Relaxed structures: P4/nmm SrHCl(001) on Fm-3m CaS(100)

1 cell of SrHCl(001) on 1 of CaS(100), with [010] along [011]; the film is strained by −1.6% and −1.6% in the plane and +1.9% along its normal. The learned potential PET-MAD placed the film on the substrate, for up to three pairs of terminations. DFT then relaxed up to 6 Å on each side of the interface, with the rest of the substrate held and the rest of the film rigid, and the same atoms of each slab alone.

The interface (7 Ca, 6 Cl, 6 H, 7 S and 6 Sr atoms), relaxed in r2SCAN+rVV10:
32
Lattice="4.0193 0 0 0 4.0193 0 0 0 51.84" pbc="T T F"
S 2.013 2.008 6.531
Ca 0.003 4.017 6.612
Ca 2.012 2.009 9.371
S 0.001 4.019 9.405
Ca 0 0 12.228
S 2.01 2.01 12.228
S 0 0 15.07
Ca 2.01 2.01 15.07
Ca 0 0 17.912
S 2.01 2.01 17.912
S 0 0.001 20.732
Ca 2.01 2.01 20.764
Ca 0 0.001 23.51
S 2.01 2.011 23.648
Cl 0 0.002 26.246
Sr 2.01 2.012 27.151
H 2.01 0.003 28.596
H 0 2.013 28.596
Sr 0 0.003 30.016
Cl 2.01 2.013 31.078
Cl 0 0.002 33.158
Sr 2.01 2.013 34.222
H 2.009 0.004 35.658
H 0.001 2.011 35.656
Sr 0 0.003 37.092
Cl 2.01 2.013 38.155
Cl 0 0.002 40.235
Sr 2.005 2.014 41.315
H 2.006 0.006 42.74
H 4.017 2.013 42.739
Sr 4.018 0.006 44.166
Cl 2.008 2.018 45.316

The strained slab of P4/nmm SrHCl(001) alone (6 Cl, 6 H and 6 Sr atoms), relaxed in r2SCAN+rVV10:
18
Lattice="4.0193 0 0 0 4.0193 0 0 0 33.6" pbc="T T F"
Cl 0.001 0.007 7.139
Sr 2.011 2.016 8.288
H 2.01 0.004 9.717
H 4.018 2.014 9.716
Sr 0.001 0.005 11.143
Cl 2.01 2.013 12.223
Cl 4.019 0.002 14.303
Sr 2.009 2.012 15.366
H 2.008 0.004 16.803
H 0.001 2.011 16.801
Sr 4.019 0.003 18.237
Cl 2.01 2.013 19.299
Cl 4.019 0.002 21.379
Sr 2.004 2.013 22.46
H 2.006 0.005 23.885
H 4.016 2.013 23.883
Sr 4.018 0.006 25.311
Cl 2.007 2.018 26.461
